Relaxed surfaces of Ca3SrNi13 (R3m)

Miller indices refer to the conventional cell with roughly a = 4.9 Å, c = 35.8 Å. A slab's termination, or an adsorbate's site, needn't be the most stable one. Unless it was free, the lattice is the bulk crystal's, which may come from another functional.

A (11-20) slab (15 Ca, 65 Ni and 5 Sr atoms, net moment 31.1 μB), relaxed in r2SCAN:
85
Lattice="8.5694 0 0 2.8565 11.8523 0 0 0 27.7996" pbc="T T F"
Ni 6.174 3.928 7.865
Ni 5.251 7.981 7.885
Ni 9.098 11.797 7.897
Ca 8.413 5.437 8.667
Ca 2.995 6.482 8.666
Sr 8.729 1.846 8.753
Ni 5.684 1.939 8.927
Ca 2.884 9.974 8.922
Ni 5.7 5.92 9.013
Ni 5.85 9.921 9.042
Ni 4.216 3.853 9.121
Ni 7.176 7.96 9.138
Ni 8.464 9.913 9.082
Ni 4.263 0.028 9.155
Ni 6.481 0.013 10.204
Ni 2.124 3.934 10.194
Ni 6.454 3.87 10.185
Ni 4.979 8.008 10.197
Ni 9.32 7.962 10.183
Ni 5.023 11.796 10.271
Ni 1.4 1.966 11.341
Ni 8.542 3.891 11.312
Ni 9.991 5.909 11.291
Ni 2.85 7.952 11.332
Ni 0.008 0.01 11.369
Ca 4.267 5.334 11.446
Ni 4.233 9.889 11.444
Ni 10.044 9.922 11.371
Sr 4.271 1.873 11.503
Ca 7.171 6.556 11.462
Ca 7.145 9.997 11.522
Ni 6.434 3.88 12.645
Ni 9.31 7.991 12.631
Ni 2.134 3.89 12.658
Ni 5.008 7.983 12.674
Ni 4.978 11.843 12.672
Ni 9.29 11.823 12.663
Ni 5.749 1.941 13.9
Sr 8.595 1.861 13.9
Ni 4.267 3.898 13.9
Ca 8.596 5.269 13.9
Ni 5.714 5.902 13.9
Ca 2.832 6.626 13.9
Ni 7.138 7.991 13.9
Ni 5.659 9.931 13.9
Ni 8.621 9.876 13.9
Ca 2.839 10.021 13.9
Ni 7.154 11.808 13.9
Ni 2.134 3.89 15.142
Ni 5.008 7.983 15.126
Ni 4.978 11.843 15.128
Ni 9.29 11.823 15.137
Ni 6.434 3.88 15.155
Ni 9.31 7.991 15.168
Sr 4.271 1.873 16.296
Ca 7.171 6.556 16.338
Ca 7.145 9.997 16.277
Ni 0.008 0.01 16.43
Ca 4.267 5.334 16.354
Ni 4.233 9.889 16.355
Ni 10.044 9.922 16.429
Ni 1.4 1.966 16.459
Ni 8.542 3.891 16.488
Ni 9.991 5.909 16.509
Ni 2.85 7.952 16.467
Ni 5.023 11.796 17.528
Ni 6.481 0.013 17.595
Ni 2.124 3.934 17.606
Ni 6.454 3.87 17.614
Ni 4.979 8.008 17.602
Ni 9.32 7.962 17.617
Ni 4.263 0.028 18.645
Ni 4.216 3.853 18.678
Ni 7.176 7.96 18.661
Ni 8.464 9.913 18.717
Ni 5.7 5.92 18.787
Ni 5.85 9.921 18.758
Ni 5.684 1.939 18.872
Ca 2.884 9.974 18.878
Sr 8.729 1.846 19.047
Ca 8.413 5.437 19.133
Ca 2.995 6.482 19.134
Ni 6.174 3.928 19.935
Ni 5.251 7.981 19.914
Ni 9.098 11.797 19.903

A (01-15) slab (9 Ca, 39 Ni and 3 Sr atoms, net moment 18.8 μB), relaxed in r2SCAN with the first 17 atoms held:
51
Lattice="4.9476 0 0 2.4738 13.8374 0 0 0 25.7057" pbc="T T F"
Ca 4.948 7.319 11.382
Ca 4.948 12.834 11.37
Ni 4.948 2.982 12.104
Ni 3.698 9.996 12.153
Ni 6.197 9.996 12.153
Ni 4.948 0.557 12.303
Ni 1.252 5.004 12.478
Ni 3.695 5.004 12.478
Ni 2.474 12.026 12.551
Sr 2.474 2.156 13.274
Ca 2.474 7.701 13.28
Ni 4.948 11.25 13.75
Ni 4.948 8.88 14.007
Ni 4.948 6.359 14.139
Ni 3.716 13.284 14.146
Ni 6.179 13.284 14.146
Ni 4.948 3.884 14.336
Ca 2.474 9.533 7.478
Ca 4.948 1.075 7.729
Ni 2.474 5.193 8.444
Ni 3.707 12.198 8.552
Ni 6.188 12.198 8.552
Ni 2.474 2.786 8.816
Ni 2.474 0.338 8.934
Ni 3.712 7.223 8.859
Ni 6.184 7.223 8.859
Sr 4.948 4.37 9.585
Ca 4.948 9.896 9.602
Ni 2.474 13.472 10.099
Ni 2.474 11.066 10.307
Ni 2.474 8.617 10.416
Ni 1.219 1.659 10.47
Ni 3.728 1.659 10.47
Ni 2.474 6.061 10.627
Ca 2.474 10.634 15.035
Ca 2.474 5.108 15.059
Ni 2.474 0.72 15.813
Ni 3.745 7.694 15.77
Ni 6.15 7.694 15.77
Ni 4.948 12.171 15.98
Ni 1.171 2.796 16.127
Ni 3.776 2.796 16.127
Ni 4.948 9.651 16.304
Ni 2.474 9.001 17.279
Sr 2.474 13.829 17.251
Ni 2.474 6.61 17.421
Ca 4.948 5.435 17.455
Ni 2.474 4.173 17.585
Ni 3.699 11.008 17.671
Ni 6.196 11.008 17.671
Ni 2.474 1.915 17.825

A (10-17) slab (12 Ca, 52 Ni and 4 Sr atoms, net moment 23.9 μB), relaxed in r2SCAN with the first 25 atoms held:
68
Lattice="4.9476 0 0 -2.4738 15.5058 0 0 0 28.3521" pbc="T T F"
Ni -1.224 13.93 11.815
Ni 1.224 13.93 11.815
Ni 2.474 6.099 11.89
Ca 2.474 1.359 12.152
Ni 1.242 4.131 12.62
Ni 3.705 4.131 12.62
Ni 0 11.876 12.623
Sr 0 6.941 13.049
Ni 0 2.217 13.297
Ni -1.252 9.867 13.372
Ni 1.252 9.867 13.372
Ni 2.474 15.325 13.47
Ca 2.474 12.338 14.102
Ni 2.474 5.507 14.25
Ni 2.474 3.102 14.418
Ca 0 14.257 14.351
Ni 0 11.265 15.03
Ni 1.224 1.186 15.091
Ni 3.723 1.186 15.091
Ni 0 8.862 15.166
Ca 0 4.121 15.427
Ni 1.231 6.894 15.895
Ni 3.716 6.894 15.895
Ni 2.474 14.638 15.898
Sr 2.474 9.703 16.324
Ni 2.474 0.032 7.842
Ca 0 8.597 7.793
Ni 0 13.142 8.084
Ni -1.244 11.143 8.631
Ni 1.244 11.143 8.631
Ni 0 3.192 8.743
Ca 2.474 14.114 8.734
Ni 2.474 9.144 9.328
Ni 1.24 1.347 9.375
Ni 3.708 1.347 9.375
Sr 2.474 4.363 9.38
Ni 0 14.905 10.016
Ni 1.236 7.165 10.132
Ni 3.712 7.165 10.132
Ni 0 12.504 10.26
Ni 0 5.176 10.705
Ca 0 9.595 10.813
Ni 0 2.768 10.982
Ni 0 0.296 11.145
Ca 2.474 11.504 11.107
Ni 2.474 8.515 11.737
Ni 2.474 5.016 16.632
Ni -1.214 12.624 16.701
Ni 1.214 12.624 16.701
Ni 2.474 2.62 16.753
Ca 0 15.089 17.353
Ni 0 8.258 17.51
Ca 0 1.55 17.65
Ni 0 5.855 17.617
Ni 2.474 14.014 18.355
Ni 1.273 3.976 18.459
Ni 3.675 3.976 18.459
Ni 2.474 11.61 18.467
Ca 2.474 6.859 18.872
Ni -1.249 9.659 19.044
Ni 1.249 9.659 19.044
Ni 2.474 1.95 19.143
Ni 1.222 0.034 19.772
Ni 3.725 0.034 19.772
Ni 0 5.423 19.84
Ni 0 7.791 19.785
Sr 0 12.468 19.841
Ca 0 2.547 20.764
